Relaxed structures: In0.625Al0.375P/Zn0.75Mg0.25Se0.875Te0.125 on In0.25Ga0.75As(110)

Each layer is strained to the substrate's lattice, and an alloy is one quasirandom cell.

Bulk In0.625Al0.375P, strained in its (110) plane (In0.625Al0.375P), relaxed in r2SCAN+rVV10:
{"group": "Pm", "cell": {"a": 8.055, "b": 8.146, "c": 11.52, "beta": 90.0}, "sites": [["Al", "1a", 0.6291, 0, 0.5052], ["Al", "1b", 0.1207, 0.5, 0.5036], ["Al", "1b", 0.6287, 0.5, 0.5043], ["Al", "1b", 0.629, 0.5, 0.995], ["Al", "2c", 0.8708, 0.2539, 0.7454], ["In", "1a", 0.1196, 0, 0.5042], ["In", "1a", 0.1212, 0, 0.9946], ["In", "1a", 0.6289, 0, 0.9948], ["In", "1b", 0.1213, 0.5, 0.9944], ["In", "2c", 0.3795, 0.2545, 0.745], ["In", "2c", 0.3799, 0.2544, 0.2539], ["In", "2c", 0.8707, 0.2545, 0.2546], ["P", "1a", 0.375, 0, 0.1254], ["P", "1a", 0.388, 0, 0.6199], ["P", "1a", 0.8606, 0, 0.6351], ["P", "1a", 0.8752, 0, 0.1299], ["P", "1b", 0.3747, 0.5, 0.61], ["P", "1b", 0.3886, 0.5, 0.1153], ["P", "1b", 0.8613, 0.5, 0.1197], ["P", "1b", 0.8744, 0.5, 0.6253], ["P", "2c", 0.1128, 0.2499, 0.8627], ["P", "2c", 0.124, 0.2638, 0.3836], ["P", "2c", 0.6266, 0.25, 0.3935], ["P", "2c", 0.6377, 0.2637, 0.8729]]}

Bulk Zn0.75Mg0.25Se0.875Te0.125, strained in its (110) plane (4 Mg, 14 Se, 2 Te and 12 Zn atoms), relaxed in r2SCAN+rVV10:
32
Lattice="8.1459 0 0 0 11.52 0 0 0 8.2005" pbc="T T T"
Zn 0.027 0.017 1.011
Se 2.028 4.335 1.033
Se 6.119 4.36 1.049
Zn 4.055 5.739 1.008
Zn 0.019 5.771 1.029
Se 2.016 10.089 1.047
Se 6.136 10.143 0.979
Zn 4.052 11.438 1.106
Se 0.016 1.443 2.994
Zn 2.044 2.85 3.03
Zn 6.101 2.791 2.958
Se 0.069 7.226 2.995
Se 4.002 7.207 2.978
Mg 6.107 8.637 3.024
Zn 2.037 8.662 3.031
Se 4.059 1.388 3.059
Mg 0.009 0.006 5.127
Se 2.019 4.208 5.1
Te 6.113 4.247 5.11
Mg 0.119 5.872 5.129
Mg 3.938 5.86 5.132
Se 2.075 9.986 5.119
Zn 4.065 11.436 5.051
Se 6.076 10.032 5.163
Te 4.049 1.407 7.195
Se 0.026 1.46 7.245
Zn 1.962 2.949 7.206
Zn 2.05 8.676 7.24
Zn 6.099 8.67 7.216
Zn 6.189 2.873 7.308
Se 0.011 7.279 7.265
Se 4.065 7.263 7.269

A superlattice of the two layers (12 Al, 20 In, 8 Mg, 32 P, 28 Se, 4 Te and 24 Zn atoms), relaxed in r2SCAN:
128
Lattice="8.1459 0 0 0 11.52 0 0 0 32.5104" pbc="T T T"
P 2.134 4.373 0.909
P 6.002 4.368 0.948
P 2.022 9.997 0.989
P 6.122 9.997 0.989
Al 4.067 5.724 1.06
In 8.142 5.722 1.101
In 0.002 11.482 1.101
In 4.069 11.415 1.213
P 8.143 1.51 3.084
In 2.072 2.977 3.052
In 6.07 2.979 3.083
P 4.072 7.023 3.053
In 2.068 8.585 3.089
In 6.073 8.59 3.09
P 4.071 1.395 3.249
P 8.142 7.148 3.185
P 2.037 4.552 5.076
P 6.107 4.556 5.095
Al 0 5.835 5.131
Al 4.071 5.83 5.113
In 0 11.471 5.102
Al 4.07 11.479 5.145
P 2.149 10.062 5.176
P 5.994 10.065 5.177
P 4.071 1.387 7.013
In 2.071 2.942 7.04
P 0 7.332 6.989
P 0 1.502 7.09
In 6.073 2.94 7.051
P 4.072 7.224 7.085
Al 2.066 8.605 7.062
Al 6.078 8.604 7.058
P 2.034 9.948 9.015
P 6.111 9.95 9.008
P 2.149 4.427 9.087
P 5.996 4.429 9.091
In 0 5.816 9.071
Al 4.072 5.811 9.056
In 0.001 11.472 9.082
In 4.072 11.464 9.102
P 0.001 1.465 11.123
P 4.072 7.025 11.099
In 6.074 8.578 11.143
P 4.072 1.343 11.246
In 2.074 2.945 11.159
In 6.072 2.942 11.157
P 0.001 7.135 11.239
In 2.072 8.58 11.155
P 2.038 4.539 13.171
P 6.109 4.537 13.163
Al 0 5.831 13.198
Al 4.074 5.825 13.152
P 2.141 10.068 13.225
P 6.005 10.067 13.207
In -0.001 11.475 13.167
Al 4.073 11.474 13.181
Al 6.094 8.571 15.047
P 4.073 1.348 15.084
In 2.053 2.858 15.063
In 6.094 2.86 15.057
P 4.075 7.243 15.078
P 0 7.277 15.092
Al 2.055 8.562 15.061
P 0.002 1.427 15.21
Zn 0.017 5.86 16.988
Zn 4.06 5.854 16.985
Se 6.11 10.062 17.006
Zn 0.021 11.509 17.017
Zn 4.058 11.515 16.966
Se 2.043 10.026 17.053
Se 2.046 4.391 17.228
Se 6.103 4.411 17.203
Zn 6.104 2.738 19.034
Se 4.058 1.329 19.052
Se 0.018 1.374 19.061
Zn 2.043 2.801 19.133
Se 0.068 7.228 19.05
Se 4.007 7.201 19.063
Zn 2.048 8.647 19.098
Mg 6.1 8.623 19.12
Zn 4.065 11.427 21.082
Se 2.018 4.184 21.184
Te 6.125 4.221 21.167
Mg 3.946 5.824 21.198
Mg 0.125 5.857 21.174
Se 2.074 9.984 21.174
Se 6.079 10.03 21.235
Mg 0.012 11.513 21.216
Te 4.051 1.391 23.234
Se 0.023 1.442 23.327
Zn 1.962 2.927 23.286
Se 4.066 7.241 23.33
Se 0.012 7.266 23.307
Zn 2.055 8.662 23.289
Zn 6.096 8.657 23.285
Zn 6.188 2.859 23.367
Se 2.027 4.329 25.3
Se 6.119 4.35 25.308
Zn 4.057 5.735 25.289
Zn 0.016 5.768 25.28
Se 2.022 10.072 25.301
Se 6.131 10.115 25.259
Zn 4.056 11.429 25.349
Zn 0.023 11.508 25.288
Zn 6.103 2.781 27.218
Se 0.062 7.227 27.244
Se 0.015 1.422 27.267
Se 4.059 1.377 27.307
Zn 2.042 2.839 27.288
Se 4.001 7.194 27.273
Mg 6.098 8.628 27.319
Zn 2.039 8.653 27.292
Zn 4.065 11.414 29.293
Se 2.021 4.198 29.352
Te 6.12 4.249 29.357
Mg 3.94 5.835 29.425
Mg 0.13 5.861 29.364
Se 2.078 9.971 29.386
Mg 0.011 11.512 29.401
Se 6.074 10.016 29.459
Te 4.054 1.438 31.4
Se 0.015 1.528 31.47
Zn 1.981 3.028 31.527
Se 0.011 7.32 31.461
Zn 6.165 2.965 31.621
Se 4.062 7.22 31.603
Zn 2.059 8.726 31.563
Zn 6.087 8.714 31.571
